Relaxed point defects in Be2SnSiP4 (I-4)

Each is one defect in a periodic cell, named by the atoms that it adds and removes. Nearby atoms may have rearranged, and its site needn't be the most stable one. Unless it was free, the lattice is the bulk crystal's, which may come from another functional.

One P vacancy (Be12P23Si6Sn6, charge +1), loosely relaxed in r2SCAN:
47
Lattice="2.6311 -7.8934 -5.2704 2.6311 7.8934 -5.2704 7.8934 -2.6311 5.2704" pbc="T T T"
Be 5.291 -2.675 -7.874
Be 5.034 2.934 -7.703
P 6.717 -1.369 -6.782
P 3.848 1.477 -6.684
P 3.901 -3.906 -6.549
Be 2.677 -2.637 -5.304
Be 7.873 -2.638 -5.323
Sn 5.288 0.01 -5.283
Sn 10.505 -0.008 -5.273
Be 7.875 2.631 -5.278
Sn 5.254 5.264 -5.242
Sn 5.148 -5.565 -4.976
P 6.697 -3.86 -3.904
P 3.809 -1.431 -3.889
P 9.03 -1.44 -3.89
P 6.714 1.447 -3.854
P 3.786 3.814 -3.86
P 12.031 -3.832 -3.847
Si 5.393 -7.817 -2.704
Be 7.934 -5.221 -2.662
Si 5.287 -2.62 -2.656
Si 10.522 -2.614 -2.656
Be 2.678 0.015 -2.652
Be 7.894 0.006 -2.661
Be 7.886 5.245 -2.651
Si 5.231 2.625 -2.587
Si 10.488 2.649 -2.645
P 9.295 -9.336 -1.436
P 6.51 -6.368 -1.405
P 4.059 -4.089 -1.411
P 9.362 -4.102 -1.411
P 1.237 -1.167 -1.433
P 6.509 -1.164 -1.42
P 9.316 1.165 -1.41
P 6.47 4.116 -1.408
P 4.04 1.143 -1.342
Be 10.296 5.046 -0.242
Sn 7.926 -2.629 -0.013
Be 5.323 -0.008 -0.046
Be 10.524 0.012 -0.012
Sn 7.89 2.634 -0.008
P 9.334 -6.409 1.355
P 6.413 -4.043 1.372
P 4.157 -1.189 1.351
P 9.391 -1.199 1.397
P 6.453 1.194 1.41
Si 7.942 0.012 2.644

One P vacancy (Be12P23Si6Sn6, charge -1), loosely relaxed in r2SCAN:
47
Lattice="2.6311 -7.8934 -5.2704 2.6311 7.8934 -5.2704 7.8934 -2.6311 5.2704" pbc="T T T"
Be 5.315 -2.613 -7.892
Be 5.091 2.887 -7.708
P 3.883 -3.758 -6.711
P 3.885 1.452 -6.659
P 6.763 -1.524 -6.635
Sn 5.334 -0.053 -5.28
Sn 10.507 -0.005 -5.267
Be 2.666 2.644 -5.273
Be 7.845 -2.747 -5.242
Sn 4.834 -5.596 -5.115
P 6.594 -3.982 -3.931
P 12.094 -3.738 -3.883
P 9.041 -1.472 -3.869
P 3.795 -1.442 -3.897
P 6.73 1.445 -3.854
P 3.824 3.834 -3.866
Si 5.184 -7.839 -2.685
Be 7.855 -5.274 -2.662
Si 5.278 -2.664 -2.681
Be 2.687 0.027 -2.668
Be 7.901 -0.004 -2.652
Si 10.545 -2.621 -2.644
Si 5.247 2.617 -2.576
P 9.322 -9.306 -1.447
P 6.49 -6.446 -1.391
P 4.079 -4.106 -1.386
P 9.32 -4.105 -1.431
P 6.46 -1.16 -1.429
P 1.278 -1.141 -1.413
P 3.998 1.187 -1.356
P 9.35 1.171 -1.402
P 6.501 4.108 -1.391
Be 10.556 -5.261 -0.072
Be 5.299 -5.293 -0.01
Sn 7.906 -2.611 -0.03
Be 5.246 -0.001 -0.045
Sn 7.944 2.668 0.009
Sn 2.69 -2.597 0.052
P 9.38 -6.428 1.379
P 6.447 -4.058 1.389
P 4.159 -1.18 1.435
P 9.372 -1.176 1.387
P 6.429 1.214 1.352
Si 7.915 -5.235 2.64
Be 5.281 -2.636 2.605
Si 7.919 0.086 2.613
Be 7.844 -2.634 5.089

One Be vacancy (Be11P24Si6Sn6, charge -2), loosely relaxed in r2SCAN:
47
Lattice="2.6311 -7.8934 -5.2704 2.6311 7.8934 -5.2704 7.8934 -2.6311 5.2704" pbc="T T T"
Be 5.264 -2.646 -7.913
P 6.68 -1.479 -6.671
P 3.807 1.468 -6.714
P 3.845 -3.801 -6.641
Be 7.883 -2.635 -5.281
Sn 5.219 0.029 -5.318
Sn 5.228 -5.307 -5.201
P 6.729 -3.822 -3.865
P 11.98 -3.834 -3.859
P 3.812 -1.432 -3.869
P 9.062 -1.441 -3.885
P 6.727 1.445 -3.905
P 3.802 3.831 -3.901
P 3.797 -6.753 -3.825
Si 5.27 -7.915 -2.664
Be 7.914 0.018 -2.672
Si 5.262 2.632 -2.652
Be 7.872 -5.281 -2.642
Si 5.273 -2.617 -2.589
Si 10.506 -2.634 -2.589
Be 2.646 -0.001 -2.641
P 4.086 -4.095 -1.45
P 9.314 -9.369 -1.362
P 6.468 -6.442 -1.396
P 9.285 -4.131 -1.403
P 1.218 -1.153 -1.395
P 6.515 -1.117 -1.411
P 4.062 1.175 -1.392
P 9.325 1.179 -1.422
P 6.466 4.101 -1.396
Sn 2.686 -2.655 -0.056
Sn 7.927 -7.843 0.048
Be 10.494 -5.261 0.008
Be 5.263 -5.226 -0.039
Sn 7.893 -2.628 0.002
Be 0.035 -0.017 0.011
Be 5.275 -0.012 -0.015
Be 10.522 -0.025 -0.038
Sn 7.898 2.621 0
P 9.365 -6.42 1.44
P 6.401 -4.04 1.406
P 4.123 -1.223 1.4
P 9.361 -1.184 1.41
P 6.425 1.182 1.407
Si 7.909 -5.234 2.596
Be 5.268 -2.625 2.638
Si 7.889 -0.009 2.672

One Be vacancy (Be11P24Si6Sn6, charge -1, atomic moments summing to 0.5 μB), loosely relaxed in r2SCAN:
47
Lattice="2.6311 -7.8934 -5.2704 2.6311 7.8934 -5.2704 7.8934 -2.6311 5.2704" pbc="T T T"
Be 5.267 -2.648 -7.916
Si 7.907 -0.032 -7.886
P 3.841 1.455 -6.751
P 6.678 -1.494 -6.661
P 3.847 -3.795 -6.648
Be 2.626 -2.628 -5.261
Be 7.893 -2.643 -5.278
Be 13.127 -2.648 -5.261
Sn 5.223 0.014 -5.311
Sn 5.253 -5.265 -5.22
P 3.824 -6.789 -3.871
P 11.969 -3.851 -3.861
P 6.74 -3.816 -3.853
P 3.812 -1.429 -3.861
P 9.057 -1.444 -3.88
P 6.716 1.444 -3.897
P 3.807 3.825 -3.898
Be 7.91 0.016 -2.674
Be 7.876 -5.28 -2.633
Si 5.283 -2.605 -2.589
Si 10.501 -2.647 -2.597
Be 2.64 0.004 -2.637
Si 5.262 2.633 -2.637
P 4.08 -4.097 -1.474
P 9.3 -9.354 -1.377
P 6.467 -6.436 -1.388
P 9.287 -4.139 -1.388
P 1.214 -1.14 -1.386
P 6.513 -1.111 -1.402
P 4.055 1.167 -1.388
P 9.325 1.172 -1.423
P 6.473 4.103 -1.397
Sn 2.681 -2.657 -0.05
Be 5.252 -5.241 -0.032
Sn 7.892 -2.626 0
Be 5.279 -0.001 -0.008
Be 10.545 -0.012 -0.046
Sn 7.891 2.61 -0.006
Sn 7.911 -7.843 0.054
P 9.362 -6.4 1.434
P 6.389 -4.036 1.393
P 4.111 -1.202 1.395
P 9.378 -1.189 1.395
P 6.426 1.185 1.416
Si 7.889 -5.227 2.621
Be 5.259 -2.623 2.637
Si 7.903 -0.007 2.656

One Si vacancy (Be12P24Si5Sn6, charge -4), loosely relaxed in r2SCAN:
47
Lattice="2.6311 -7.8934 -5.2704 2.6311 7.8934 -5.2704 7.8934 -2.6311 5.2704" pbc="T T T"
Be 5.277 -2.635 -7.973
Si 7.889 -0.022 -7.902
Be 5.257 2.618 -7.884
P 3.869 -3.792 -6.665
P 6.674 -1.467 -6.664
P 3.838 1.483 -6.609
Sn 5.348 -5.371 -5.375
Be 2.654 -2.647 -5.282
Be 7.967 -2.615 -5.305
Sn 10.512 -0.014 -5.269
Be 7.886 2.544 -5.263
Be 2.621 2.727 -5.251
Sn 5.375 0.081 -5.182
Sn 5.151 5.177 -5.161
P 3.799 -6.679 -3.861
P 6.725 -3.843 -3.91
P 11.988 -3.823 -3.855
P 3.813 -1.436 -3.888
P 9.056 -1.42 -3.822
P 6.765 1.468 -3.794
P 3.749 3.796 -3.786
Be 7.914 -5.275 -2.691
Be 7.883 0.033 -2.693
Si 5.245 -2.667 -2.638
Si 10.554 -2.61 -2.615
Be 2.65 -0.017 -2.592
Si 10.495 2.626 -2.606
Be 7.864 5.257 -2.571
P 4.085 1.108 -1.483
P 6.436 4.157 -1.451
P 9.341 -9.338 -1.412
P 6.499 -6.416 -1.432
P 4.033 -4.109 -1.363
P 9.325 -4.104 -1.399
P 1.215 -1.178 -1.406
P 6.454 -1.182 -1.409
P 9.266 1.167 -1.397
Sn 7.819 2.749 -0.091
Sn 7.878 -2.635 0.016
Be 0.008 -0.002 -0.004
Be 5.166 -0.031 -0.047
P 6.438 1.195 1.339
P 9.353 -6.458 1.409
P 6.406 -4.087 1.399
P 4.091 -1.23 1.412
P 9.369 -1.189 1.391
Si 7.91 0.036 2.62

One Si vacancy (Be12P24Si5Sn6, charge -3, atomic moments summing to 0.5 μB), loosely relaxed in r2SCAN:
47
Lattice="2.6311 -7.8934 -5.2704 2.6311 7.8934 -5.2704 7.8934 -2.6311 5.2704" pbc="T T T"
Be 5.287 -2.654 -7.918
Si 7.889 -0.022 -7.898
Be 5.261 2.621 -7.889
P 3.862 -3.795 -6.65
P 6.69 -1.476 -6.644
P 3.836 1.476 -6.631
Sn 5.329 -5.365 -5.347
Be 2.646 -2.64 -5.281
Be 7.96 -2.641 -5.299
Sn 10.519 -0.013 -5.271
Be 7.907 2.588 -5.285
Be 2.642 7.882 -5.266
Sn 5.337 0.065 -5.201
Sn 5.196 5.203 -5.191
P 3.793 -6.688 -3.851
P 6.725 -3.843 -3.9
P 3.8 -1.433 -3.881
P 6.783 1.479 -3.855
P 3.725 3.802 -3.852
P 12.005 -3.844 -3.846
P 9.051 -1.421 -3.838
Be 7.91 -5.273 -2.684
Be 7.863 0.04 -2.654
Si 5.252 -2.651 -2.644
Si 10.549 -2.625 -2.618
Be 2.64 -0.01 -2.591
Si 10.503 2.622 -2.614
Be 7.879 5.258 -2.573
P 4.059 1.14 -1.483
P 6.46 4.127 -1.455
P 9.344 -9.346 -1.402
P 6.497 -6.421 -1.427
P 4.046 -4.102 -1.379
P 9.317 -4.103 -1.4
P 1.21 -1.182 -1.4
P 6.444 -1.164 -1.403
P 9.273 1.169 -1.394
Sn 7.833 2.734 -0.066
Sn 7.88 -2.623 0.006
Be 5.163 -0.002 -0.046
Be 10.503 0.045 -0.001
P 9.358 -6.461 1.407
P 6.417 -4.071 1.401
P 4.097 -1.223 1.419
P 9.361 -1.194 1.401
P 6.431 1.196 1.352
Si 7.903 0.034 2.629

One Sn vacancy (Be12P24Si6Sn5, charge -4), relaxed in r2SCAN:
47
Lattice="2.6311 -7.8934 -5.2704 2.6311 7.8934 -5.2704 7.8934 -2.6311 5.2704" pbc="T T T"
Be 5.342 -2.577 -7.886
Be 5.206 2.569 -7.862
Si 7.821 -0.106 -7.847
P 3.852 -3.781 -6.67
P 6.572 -1.356 -6.587
P 3.932 1.369 -6.581
Sn 5.275 -5.276 -5.264
Be 2.68 -2.568 -5.25
Be 7.814 -2.568 -5.333
Be 2.704 2.592 -5.335
Sn 5.273 5.223 -5.269
Sn 10.492 0.003 -5.225
Be 7.834 2.542 -5.244
P 3.907 -1.343 -3.971
P 6.622 1.327 -3.955
P 3.793 -6.715 -3.868
P 6.719 -3.812 -3.868
P 11.984 -3.811 -3.859
P 9.008 -1.456 -3.875
P 3.796 3.808 -3.865
Si 5.158 -2.589 -2.704
Be 2.713 -0.066 -2.694
Be 7.835 0.046 -2.7
Si 5.36 2.583 -2.717
Be 7.886 -5.252 -2.637
Si 10.579 -2.515 -2.579
Be 7.874 5.261 -2.647
P 9.313 -9.345 -1.4
P 6.455 -6.452 -1.418
P 4.072 -4.139 -1.395
P 9.337 -4.08 -1.416
P 1.219 -1.165 -1.405
P 6.463 -1.178 -1.429
P 9.338 1.145 -1.398
P 4.085 1.173 -1.424
P 6.419 4.147 -1.389
Sn 7.885 -2.637 0.003
Be 5.28 -0.009 -0.044
Sn 7.906 2.676 -0.047
Be 10.526 5.251 -0.008
P 9.397 -6.44 1.381
P 6.401 -4.097 1.391
P 4.114 -1.184 1.37
P 9.391 -1.2 1.392
P 6.443 1.211 1.377
Si 7.901 -5.276 2.626
Si 7.918 0.007 2.624

One Sn vacancy (Be12P24Si6Sn5, charge -2, atomic moments summing to 1 μB), loosely relaxed in r2SCAN:
47
Lattice="2.6311 -7.8934 -5.2704 2.6311 7.8934 -5.2704 7.8934 -2.6311 5.2704" pbc="T T T"
Be 5.29 -2.59 -7.903
Si 7.852 -0.04 -7.88
Be 5.252 2.601 -7.916
P 3.851 -3.769 -6.67
P 3.92 1.421 -6.661
P 6.606 -1.383 -6.642
Sn 5.277 -5.244 -5.267
Be 7.822 -2.573 -5.292
Be 2.715 -2.54 -5.26
Be 2.681 2.558 -5.285
Be 7.829 2.552 -5.29
Sn 5.266 5.23 -5.29
P 3.802 -6.698 -3.895
P 6.726 -3.8 -3.858
P 11.989 -3.824 -3.885
P 9.049 -1.447 -3.885
P 3.938 -1.304 -3.927
P 6.675 1.369 -3.875
P 3.777 3.816 -3.883
Si 5.2 -2.581 -2.67
Be 2.688 -0.053 -2.668
Be 7.852 -0.03 -2.671
Si 5.255 2.594 -2.666
Be 7.871 5.256 -2.661
Be 7.898 -5.246 -2.647
Si 10.562 -2.587 -2.606
Si 10.541 2.609 -2.632
P 9.307 -9.357 -1.413
P 6.47 -6.427 -1.418
P 4.062 -4.123 -1.415
P 9.336 -4.097 -1.4
P 1.21 -1.168 -1.4
P 6.469 -1.181 -1.388
P 9.325 1.113 -1.418
P 4.049 1.154 -1.389
P 6.423 4.123 -1.415
Sn 7.889 -7.878 0.006
Sn 7.885 -2.656 0.011
Be 5.266 -0.013 -0.019
Sn 7.894 2.644 -0.03
P 9.401 -6.428 1.373
P 6.396 -4.118 1.405
P 4.089 -1.197 1.379
P 9.371 -1.219 1.412
P 6.431 1.197 1.387
Si 7.91 0.01 2.636
Be 7.891 -2.634 5.248

One Sn vacancy (Be12P24Si6Sn5, charge -3, atomic moments summing to 0.5 μB), loosely relaxed in r2SCAN:
47
Lattice="2.6311 -7.8934 -5.2704 2.6311 7.8934 -5.2704 7.8934 -2.6311 5.2704" pbc="T T T"
Be 5.291 -2.593 -7.907
Si 7.854 -0.043 -7.872
Be 5.251 2.587 -7.893
P 3.844 -3.774 -6.667
P 6.597 -1.389 -6.641
P 3.925 1.388 -6.64
Sn 5.29 -5.254 -5.285
Be 7.817 -2.564 -5.278
Sn 10.506 0.005 -5.252
Be 2.706 2.571 -5.281
Sn 5.267 5.219 -5.285
Be 2.683 -2.574 -5.238
Be 7.835 2.557 -5.235
P 3.913 -1.343 -3.97
P 3.808 -6.7 -3.894
P 6.712 -3.803 -3.856
P 11.979 -3.816 -3.882
P 9.028 -1.434 -3.863
P 6.625 1.333 -3.945
P 3.802 3.81 -3.859
Si 5.166 -2.575 -2.685
Be 2.708 -0.067 -2.694
Be 7.838 0.044 -2.685
Si 5.344 2.574 -2.701
Be 7.89 -5.249 -2.645
Si 10.548 -2.576 -2.599
Si 10.538 2.615 -2.628
Be 7.873 5.259 -2.65
P 9.314 -9.355 -1.41
P 6.462 -6.424 -1.405
P 4.073 -4.133 -1.395
P 9.328 -4.1 -1.398
P 1.225 -1.163 -1.404
P 6.464 -1.167 -1.411
P 9.346 1.121 -1.395
P 4.074 1.165 -1.418
P 6.412 4.153 -1.394
Sn 7.88 -2.639 0.002
Be 5.266 -0.007 -0.033
Sn 7.894 2.658 -0.047
P 9.388 -6.447 1.387
P 6.409 -4.103 1.402
P 4.092 -1.193 1.378
P 9.379 -1.21 1.404
P 6.436 1.203 1.381
Si 7.915 0.011 2.631
Be 7.898 -2.639 5.25

One Sn vacancy (Be12P24Si6Sn5, charge -1, atomic moments summing to 1.5 μB), relaxed in r2SCAN:
47
Lattice="2.6311 -7.8934 -5.2704 2.6311 7.8934 -5.2704 7.8934 -2.6311 5.2704" pbc="T T T"
Be 5.28 -2.59 -7.891
Si 7.857 -0.027 -7.868
Be 5.264 2.595 -7.902
P 3.848 -3.785 -6.678
P 6.642 -1.427 -6.62
P 3.886 1.453 -6.634
Sn 5.27 -5.258 -5.272
Be 2.671 -2.599 -5.3
Be 7.861 -2.593 -5.268
Sn 10.519 0.004 -5.27
Be 2.665 2.589 -5.263
Be 7.849 2.587 -5.309
Sn 5.263 5.244 -5.28
P 3.796 -6.706 -3.883
P 6.739 -3.82 -3.871
P 12.001 -3.819 -3.876
P 3.838 -1.394 -3.919
P 9.059 -1.442 -3.868
P 6.704 1.404 -3.905
P 3.778 3.831 -3.867
Be 7.896 -5.261 -2.653
Si 5.251 -2.596 -2.669
Be 2.682 0.001 -2.682
Be 7.855 -0.01 -2.681
Si 5.267 2.601 -2.675
Be 7.877 5.254 -2.657
Si 10.56 -2.6 -2.596
Si 10.533 2.616 -2.637
P 9.31 -9.369 -1.41
P 6.473 -6.421 -1.413
P 4.059 -4.098 -1.429
P 9.323 -4.105 -1.41
P 1.229 -1.163 -1.423
P 6.467 -1.159 -1.397
P 9.325 1.124 -1.416
P 4.057 1.16 -1.403
P 6.436 4.116 -1.418
Sn 7.886 -2.647 -0.005
Be 5.256 -0.006 -0.015
Sn 7.898 2.643 -0.018
P 9.389 -6.451 1.39
P 6.404 -4.099 1.394
P 4.087 -1.198 1.396
P 9.359 -1.201 1.399
P 6.428 1.194 1.387
Si 7.897 0.003 2.637
Be 7.902 -2.635 5.244

One interstitial P atom (Be12P25Si6Sn6, charge +1), loosely relaxed in r2SCAN:
49
Lattice="2.6311 -7.8934 -5.2704 2.6311 7.8934 -5.2704 7.8934 -2.6311 5.2704" pbc="T T T"
Be 5.32 -2.541 -7.952
P 3.927 -3.619 -6.668
P 6.714 -1.408 -6.698
P 3.857 1.492 -6.665
Sn 5.277 -5.185 -5.29
Be 2.638 -2.577 -5.285
Be 7.897 -2.575 -5.303
Sn 5.234 -0.012 -5.272
Be 2.65 2.622 -5.275
Be 7.856 2.56 -5.325
Sn 10.464 0.116 -5.208
P 3.75 -6.616 -3.921
P 6.744 -3.761 -3.877
P 11.995 -3.764 -3.891
P 3.772 -1.421 -3.851
P 9.053 -1.428 -3.884
P 6.711 1.413 -3.886
P 3.793 3.863 -3.892
Si 5.197 2.583 -2.682
Be 7.889 4.322 -2.67
Si 5.181 -7.741 -2.608
Be 2.664 -5.265 -2.62
Be 7.929 -5.162 -2.638
Si 5.266 -2.586 -2.621
Si 10.522 -2.601 -2.612
Be 2.6 0.001 -2.639
Be 7.888 -0.006 -2.649
Si 10.656 2.481 -2.587
P 6.478 -6.342 -1.438
P 4.083 -4.071 -1.371
P 1.194 -1.164 -1.406
P 6.459 -1.111 -1.399
P 9.331 1.106 -1.382
P 3.988 1.182 -1.445
P 6.355 3.975 -1.355
P 9.421 -9.075 -1.345
P 9.296 -4.025 -1.349
Be 5.3 0.177 -0.12
Sn 2.653 -2.593 0.014
Sn 7.944 2.629 0.007
Sn 7.82 -2.56 0.107
P 6.628 -4.437 1.316
P 3.975 -0.821 1.266
P 9.485 -6.507 1.405
P 9.388 -1.144 1.434
P 6.447 1.286 1.405
P 5.76 -1.705 2.073
Si 8.014 0.203 2.628
Be 7.878 -2.63 5.227

One interstitial P atom (Be12P25Si6Sn6, charge +3), loosely relaxed in r2SCAN:
49
Lattice="2.6311 -7.8934 -5.2704 2.6311 7.8934 -5.2704 7.8934 -2.6311 5.2704" pbc="T T T"
P 6.153 -0.73 -9.569
Be 5.322 -2.656 -7.848
Be 5.207 2.718 -7.844
P 3.819 -3.747 -6.632
P 6.703 -1.417 -6.602
P 3.873 1.528 -6.623
Sn 5.327 -5.195 -5.313
Be 2.643 -2.557 -5.261
Be 7.903 -2.621 -5.252
Be 2.648 2.659 -5.261
Sn 5.267 0.047 -5.198
Sn 10.518 0.067 -5.168
P 11.901 -3.824 -3.85
P 9.026 -1.395 -3.856
P 6.763 1.479 -3.856
P 3.797 3.85 -3.864
P 6.742 -3.791 -3.844
P 3.769 -1.389 -3.83
P 3.916 -6.584 -3.693
Si 10.445 2.634 -2.655
Be 7.937 -5.185 -2.618
Si 5.279 -2.569 -2.632
Si 10.488 -2.484 -2.568
Be 7.875 0.028 -2.634
Be 2.671 0.115 -2.629
Si 5.28 2.665 -2.647
Si 5.409 -7.853 -2.474
P 9.194 -9.202 -1.513
P 4.129 -4.108 -1.43
P 9.357 -4.041 -1.394
P 1.247 -1.147 -1.386
P 6.482 -1.123 -1.382
P 9.335 1.148 -1.397
P 4.097 1.199 -1.395
P 6.452 4.175 -1.418
P 6.561 -6.326 -1.324
Be 9.928 5.028 -0.506
Sn 7.81 2.578 -0.116
Be 5.286 -5.232 0.013
Sn 2.746 -2.702 0.036
Sn 7.913 -2.58 0.013
Be 5.298 0.051 -0.023
P 9.402 -6.365 1.442
P 6.418 -4 1.401
P 9.389 -1.155 1.407
P 4.131 -1.115 1.38
P 6.416 1.258 1.424
Be 5.215 -2.582 2.582
Si 7.939 0.068 2.599

One interstitial P atom (Be12P25Si6Sn6, charge -1), loosely relaxed in r2SCAN:
49
Lattice="2.6311 -7.8934 -5.2704 2.6311 7.8934 -5.2704 7.8934 -2.6311 5.2704" pbc="T T T"
Be 5.275 -2.691 -7.91
P 6.692 -1.471 -6.689
P 3.84 1.486 -6.687
P 3.873 -3.836 -6.643
Sn 5.327 -5.297 -5.282
Be 7.913 -2.621 -5.329
Sn 5.259 0.005 -5.289
Be 2.629 2.617 -5.268
Be 2.682 7.799 -5.204
P 8.604 -6.094 -4.22
P 3.791 -1.503 -3.956
P 3.835 -6.721 -3.876
P 6.738 -3.795 -3.899
P 9.08 -1.444 -3.896
P 6.749 1.441 -3.903
P 3.798 3.818 -3.907
P 12.019 -3.871 -3.819
Be 2.656 -5.279 -2.652
Si 5.243 -2.641 -2.725
Be 2.718 -0.191 -2.661
Be 7.884 -0.008 -2.665
Si 5.273 2.643 -2.679
Si 5.308 -7.901 -2.641
Be 7.808 -5.114 -2.552
Si 10.529 -2.647 -2.622
Si 10.533 2.609 -2.635
P 6.462 4.236 -1.564
P 6.42 -1.176 -1.513
P 4.019 1.131 -1.527
P 6.5 -6.435 -1.384
P 4.079 -4.114 -1.429
P 9.294 -4.077 -1.374
P 1.24 -1.203 -1.393
P 9.274 1.168 -1.371
Be 10.497 -5.302 -0.057
Be 5.226 0.058 -0.13
Sn 7.865 2.813 -0.104
Sn 7.952 -7.92 -0.021
Be 5.289 -5.262 -0.028
Sn 2.686 -2.633 0.013
Sn 7.89 -2.512 0.031
P 7.236 0.089 0.992
P 4.186 -1.133 1.35
P 9.385 -6.477 1.394
P 6.458 -4.066 1.373
P 9.645 -1.382 1.462
Be 5.337 -2.581 2.546
Si 8.208 -0.303 2.83
P 6.758 -1.6 3.972

One interstitial P atom (Be12P25Si6Sn6, charge -3), loosely relaxed in r2SCAN:
49
Lattice="2.6311 -7.8934 -5.2704 2.6311 7.8934 -5.2704 7.8934 -2.6311 5.2704" pbc="T T T"
Be 5.352 -2.637 -7.796
Si 7.967 -0.002 -7.813
P 6.798 -1.502 -6.577
P 3.84 1.533 -6.619
P 3.934 -3.801 -6.542
Be 2.697 -2.63 -5.266
Sn 5.279 0.007 -5.286
Be 2.679 7.818 -5.267
Sn 5.295 -5.306 -5.157
Be 7.985 -2.7 -5.249
Be 7.829 2.682 -5.201
Sn 5.289 5.374 -5.111
P 9.142 -1.503 -3.905
P 3.807 -1.415 -3.857
P 6.682 1.461 -3.853
P 3.667 3.85 -3.924
P 3.816 -6.769 -3.793
P 6.793 -3.853 -3.813
P 10.696 -5.482 -3.706
P 12.131 -3.829 -3.734
P 8.552 -7.074 -3.442
Be 7.973 -0.043 -2.753
Be 2.602 0.047 -2.672
Si 5.171 2.733 -2.697
Be 2.655 -5.252 -2.605
Si 5.272 -2.648 -2.616
Si 10.615 -2.624 -2.597
Be 7.802 -5.282 -2.503
P 9.42 1.11 -1.571
P 6.528 -1.161 -1.467
P 6.455 4.204 -1.527
P 9.378 -4.156 -1.434
P 4.025 -4.066 -1.354
P 1.25 -1.153 -1.421
P 4.019 1.204 -1.447
P 6.398 -6.381 -1.231
Sn 7.272 1.978 -0.652
Be 5.422 0.189 -0.215
Sn 7.963 -7.909 -0.012
Sn 7.94 -2.628 -0.018
Be 10.466 0.036 -0.041
P 9.432 -6.44 1.376
P 6.441 -4.035 1.408
P 9.351 -1.134 1.381
P 4.373 -0.947 1.473
Si 7.947 -5.247 2.61
Si 7.932 0.157 2.629
Be 5.367 -2.562 2.655
P 6.813 -1.499 3.931

One interstitial P atom (Be12P25Si6Sn6, charge +2, atomic moments summing to 0.6 μB), loosely relaxed in r2SCAN:
49
Lattice="2.6311 -7.8934 -5.2704 2.6311 7.8934 -5.2704 7.8934 -2.6311 5.2704" pbc="T T T"
P 5.834 -0.571 -9.623
Be 5.207 2.743 -7.778
Be 5.32 -2.717 -7.713
Si 8.016 0.008 -7.734
P 3.808 -3.816 -6.581
P 6.724 -1.445 -6.563
P 3.844 1.537 -6.573
Be 2.628 -2.601 -5.254
Sn 5.264 -5.273 -5.233
Be 7.896 -2.632 -5.21
Sn 10.554 -0.028 -5.201
Sn 5.294 0.053 -5.206
Be 2.642 2.704 -5.248
Sn 5.242 5.314 -5.203
P 3.812 -1.422 -3.878
P 6.719 -3.833 -3.82
P 9.037 -1.408 -3.815
P 6.761 1.483 -3.825
P 3.775 3.865 -3.811
P 3.87 -6.575 -3.539
P 11.861 -3.944 -3.531
Be 2.734 0.126 -2.761
Be 7.92 -5.222 -2.607
Si 5.259 -2.604 -2.601
Be 7.891 0.053 -2.606
Si 5.284 2.685 -2.621
Si 10.453 -2.519 -2.481
P 1.406 -1.286 -1.749
P 6.47 -1.117 -1.394
P 4.076 1.202 -1.398
P 9.345 1.215 -1.38
P 6.462 4.199 -1.399
P 6.566 -6.384 -1.301
P 4.066 -4.057 -1.34
P 9.302 -4.068 -1.337
Be 5.27 -5.247 0.002
Sn 7.869 -2.576 0.023
Be 5.283 0.058 -0.029
Sn 7.904 2.722 -0.047
P 9.401 -6.466 1.392
P 6.389 -4.034 1.377
P 4.107 -1.106 1.379
P 9.366 -1.12 1.374
P 6.427 1.313 1.352
Si 7.842 -5.301 2.516
Be 5.187 -2.6 2.536
Si 7.9 0.12 2.547
P 6.567 -1.322 3.646
Be 7.94 -2.592 4.304

One interstitial P atom (Be12P25Si6Sn6, charge -2, atomic moments summing to 0.5 μB), loosely relaxed in r2SCAN:
49
Lattice="2.6311 -7.8934 -5.2704 2.6311 7.8934 -5.2704 7.8934 -2.6311 5.2704" pbc="T T T"
Be 5.321 -2.622 -7.811
Si 7.929 -0.026 -7.845
P 3.913 -3.808 -6.559
P 6.776 -1.507 -6.573
P 3.84 1.586 -6.582
Be 2.695 -2.625 -5.269
Sn 5.283 0.023 -5.29
Sn 5.303 -5.277 -5.153
Be 7.977 -2.68 -5.24
Be 7.866 2.648 -5.245
Sn 5.206 5.245 -5.224
P 9.104 -1.465 -3.892
P 3.815 -1.411 -3.865
P 6.708 1.463 -3.859
P 3.674 3.836 -3.865
P 3.816 -6.734 -3.808
P 6.803 -3.823 -3.812
P 10.982 -5.395 -3.673
P 12.2 -3.625 -3.681
Be 2.625 0.026 -2.655
Be 7.932 -0.024 -2.732
Si 5.197 2.688 -2.659
Be 7.86 -5.266 -2.556
Be 2.647 -5.244 -2.616
Si 5.285 -2.617 -2.621
Si 10.606 -2.534 -2.581
P 9.397 1.076 -1.558
P 9.422 -4.138 -1.467
P 6.432 4.176 -1.487
P 4.056 -4.085 -1.383
P 1.226 -1.153 -1.414
P 6.506 -1.142 -1.417
P 4.035 1.172 -1.395
P 6.445 -6.409 -1.314
Sn 7.358 2.075 -0.512
Be 5.249 -0.019 -0.078
Sn 7.944 -7.899 0.006
Sn 7.957 -2.645 -0.035
Be 0.054 -0.008 -0.02
Be 10.461 0.051 0.005
P 9.42 -6.431 1.381
P 6.444 -4.051 1.383
P 4.126 -1.188 1.38
P 9.358 -1.165 1.406
P 6.11 0.959 1.664
Si 7.917 -5.257 2.613
Be 5.309 -2.611 2.614
Si 7.918 0.071 2.659
P 6.745 -1.497 3.896
